Relaxed structures: P21/m Nb2Se3(10-1) on Fm-3m Al(110)

2 cells of Nb2Se3(10-1) on 6 of Al(110), with [010] along [1-1-1]; the film is strained by −0.2% and −2.2% in the plane and +1.1% along its normal. The learned potential PET-MAD placed the film on the substrate, for up to three pairs of terminations. DFT then relaxed up to 6 Å on each side of the interface, with the rest of the substrate held and the rest of the film rigid, and the same atoms of each slab alone.

The strained slab of P21/m Nb2Se3(10-1) alone (16 Nb and 24 Se atoms), relaxed in r2SCAN+rVV10:
40
Lattice="5.6254 3.9777 0 -5.6254 7.9555 0 0 0 23.04" pbc="T T F"
Se -0.064 1.245 6.697
Se -2.462 7.62 6.708
Se 0.345 9.609 6.715
Se 2.74 3.244 6.793
Se -0.364 4.641 7.159
Se 2.454 6.64 7.155
Nb -2.822 5.147 7.628
Nb -0.014 7.133 7.623
Nb -4.611 7.671 8.397
Nb -1.779 9.607 8.412
Nb 0.943 2.706 8.564
Nb 3.854 4.775 8.559
Nb -0.823 5.283 9.676
Nb 2.003 7.278 9.676
Se -3.302 5.816 10.014
Se -0.481 7.795 10.016
Se -3.539 9.128 10.197
Se -0.723 11.123 10.184
Se -1.099 2.701 10.391
Se 1.715 4.688 10.37
Se -0.912 5.418 12.672
Se 1.9 7.407 12.672
Se -4.08 6.914 12.844
Se -1.268 8.902 12.844
Se 1.299 2.289 13.064
Se 4.112 4.278 13.064
Nb -1.189 2.827 13.367
Nb 1.624 4.816 13.367
Nb -3.005 5.382 14.531
Nb -0.192 7.371 14.531
Nb -2.965 8.32 14.647
Nb -0.152 10.309 14.647
Nb 0.834 2.955 15.423
Nb 3.646 4.944 15.423
Se -1.625 3.447 15.9
Se 1.188 5.436 15.9
Se 0.476 0.473 16.276
Se 3.289 2.462 16.276
Se -1.904 6.815 16.383
Se 0.909 8.803 16.383
